Relaxed structures: P63mc ZnO(11-20) on P-4m2 AlInP2(112) [zincblende (110)]

3 cells of ZnO(11-20) on 2 of AlInP2(112), with [1-100] along [1-10]; the film is strained by +2.8% and +1.0% in the plane and −1.9% along its normal. The learned potential PET-MAD placed the film on the substrate, for up to three pairs of terminations. DFT then relaxed up to 6 Å on each side of the interface, with the rest of the substrate held and the rest of the film rigid, and the same atoms of each slab alone.

The strained slab of P63mc ZnO(11-20) alone (84 O and 84 Zn atoms), relaxed in r2SCAN+rVV10:
168
Lattice="5.6563 0 0 0 16.0433 0 0 0 33.6" pbc="T T F"
O 2.935 2.46 6.534
O 1.04 5.135 6.537
O 2.935 7.808 6.534
O 1.04 10.484 6.534
O 2.935 13.156 6.534
O 1.041 15.831 6.536
Zn 2.69 0.634 6.776
Zn 1.285 3.309 6.777
Zn 2.69 5.982 6.776
Zn 1.286 8.658 6.779
Zn 2.69 11.331 6.776
Zn 1.285 14.005 6.778
Zn 0.05 0.494 8.043
Zn 3.924 3.168 8.041
Zn 0.049 5.841 8.045
Zn 3.924 8.516 8.042
Zn 0.05 11.19 8.043
Zn 3.924 13.863 8.042
O 0.108 2.48 8.094
O 3.867 5.153 8.093
O 0.108 7.827 8.095
O 3.866 10.502 8.094
O 0.107 13.175 8.094
O 3.867 15.849 8.093
Zn 2.905 0.498 9.704
O 2.926 2.49 9.665
Zn 1.069 3.172 9.704
O 1.049 5.163 9.669
Zn 2.905 5.846 9.704
O 2.926 7.837 9.666
Zn 1.069 8.52 9.704
O 1.048 10.511 9.666
Zn 2.905 11.194 9.704
O 2.926 13.185 9.666
Zn 1.069 13.868 9.704
O 1.048 15.859 9.667
Zn 3.883 3.164 11.249
Zn 3.884 8.512 11.25
Zn 3.884 13.859 11.249
Zn 0.089 0.49 11.251
O 0.082 2.481 11.259
O 3.892 5.154 11.26
Zn 0.089 5.838 11.251
O 0.082 7.829 11.259
O 3.892 10.502 11.26
Zn 0.089 11.185 11.251
O 0.082 13.177 11.259
O 3.891 15.85 11.26
Zn 2.917 0.491 12.834
O 2.913 2.483 12.832
Zn 1.053 3.166 12.833
O 1.061 5.159 12.834
Zn 2.917 5.839 12.834
O 2.913 7.831 12.832
Zn 1.053 8.513 12.833
O 1.061 10.507 12.834
Zn 2.917 11.187 12.834
O 2.913 13.179 12.832
Zn 1.053 13.861 12.833
O 1.061 15.855 12.834
Zn 0.089 0.491 14.42
O 0.085 2.483 14.418
Zn 3.881 3.166 14.418
O 3.889 5.159 14.42
Zn 0.089 5.839 14.42
O 0.085 7.831 14.418
Zn 3.881 8.513 14.418
O 3.889 10.507 14.42
Zn 0.089 11.187 14.42
O 0.085 13.179 14.418
Zn 3.881 13.861 14.418
O 3.889 15.855 14.42
Zn 2.917 0.491 16.005
O 2.913 2.483 16.003
Zn 1.053 3.166 16.004
O 1.061 5.159 16.005
Zn 2.917 5.839 16.005
O 2.913 7.831 16.003
Zn 1.053 8.513 16.004
O 1.061 10.507 16.005
Zn 2.917 11.187 16.005
O 2.913 13.179 16.003
Zn 1.053 13.861 16.004
O 1.061 15.855 16.005
Zn 0.089 0.491 17.59
O 0.085 2.483 17.588
Zn 3.881 3.166 17.589
O 3.889 5.159 17.591
Zn 0.089 5.839 17.59
O 0.085 7.831 17.588
Zn 3.881 8.513 17.589
O 3.889 10.507 17.591
Zn 0.089 11.187 17.59
O 0.085 13.179 17.588
Zn 3.881 13.861 17.589
O 3.889 15.855 17.591
Zn 2.917 0.491 19.176
O 2.913 2.483 19.174
Zn 1.053 3.166 19.174
O 1.061 5.159 19.176
Zn 2.917 5.839 19.176
O 2.913 7.831 19.174
Zn 1.053 8.513 19.174
O 1.061 10.507 19.176
Zn 2.917 11.187 19.176
O 2.913 13.179 19.174
Zn 1.053 13.861 19.174
O 1.061 15.855 19.176
Zn 0.089 0.491 20.761
O 0.085 2.483 20.759
Zn 3.881 3.166 20.76
O 3.889 5.159 20.761
Zn 0.089 5.839 20.761
O 0.085 7.831 20.759
Zn 3.881 8.513 20.76
O 3.889 10.507 20.761
Zn 0.089 11.187 20.761
O 0.085 13.179 20.759
Zn 3.881 13.861 20.76
O 3.889 15.855 20.761
Zn 2.917 0.491 22.347
O 2.913 2.483 22.345
Zn 1.053 3.166 22.345
O 1.061 5.159 22.347
Zn 2.917 5.839 22.347
O 2.913 7.831 22.345
Zn 1.053 8.513 22.345
O 1.061 10.507 22.347
Zn 2.917 11.187 22.347
O 2.913 13.179 22.345
Zn 1.053 13.861 22.345
O 1.061 15.855 22.347
Zn 0.074 0.504 23.9
O 0.098 2.493 23.931
Zn 3.898 3.179 23.898
O 3.875 5.168 23.934
Zn 0.074 5.852 23.9
O 0.098 7.841 23.931
Zn 3.898 8.527 23.898
O 3.875 10.516 23.934
Zn 0.074 11.2 23.9
O 0.098 13.189 23.931
Zn 3.898 13.874 23.898
O 3.875 15.864 23.934
O 2.937 2.481 25.507
O 1.035 5.155 25.51
O 2.937 7.829 25.507
O 1.035 10.503 25.51
O 2.937 13.177 25.507
O 1.035 15.851 25.51
Zn 2.875 0.497 25.559
Zn 1.098 3.171 25.558
Zn 2.875 5.845 25.559
Zn 1.098 8.519 25.558
Zn 2.875 11.192 25.559
Zn 1.098 13.867 25.558
Zn 5.517 0.636 26.828
Zn 4.114 3.312 26.82
Zn 5.517 5.983 26.828
Zn 4.114 8.66 26.82
Zn 5.517 11.331 26.828
Zn 4.114 14.008 26.82
O 0.104 2.462 27.064
O 3.867 5.137 27.066
O 0.104 7.81 27.064
O 3.867 10.484 27.066
O 0.104 13.158 27.064
O 3.867 15.832 27.066
